Relaxed crystal structures

Zr4CoGa3 (Pmm2), relaxed in r2SCAN:
{"group": "Pmm2", "cell": {"a": 3.8, "b": 3.856, "c": 10.186}, "sites": [["Zr", "1a", 0, 0, 0], ["Zr", "1b", 0, 0.5, 0.3028], ["Zr", "1c", 0.5, 0, 0.5155], ["Zr", "1d", 0.5, 0.5, 0.7934], ["Co", "1a", 0, 0, 0.7425], ["Ga", "1b", 0, 0.5, 0.579], ["Ga", "1c", 0.5, 0, 0.2345], ["Ga", "1d", 0.5, 0.5, 0.0766]]}

Zr12AgAl3 (P4/mmm), relaxed in r2SCAN:
{"group": "P4/mmm", "cell": {"a": 4.38, "c": 17.542}, "sites": [["Zr", "1a", 0, 0, 0], ["Zr", "1b", 0, 0, 0.5], ["Zr", "2g", 0, 0, 0.2505], ["Zr", "4i", 0, 0.5, 0.1278], ["Zr", "4i", 0, 0.5, 0.3758], ["Ag", "1c", 0.5, 0.5, 0], ["Al", "1d", 0.5, 0.5, 0.5], ["Al", "2h", 0.5, 0.5, 0.2494]]}
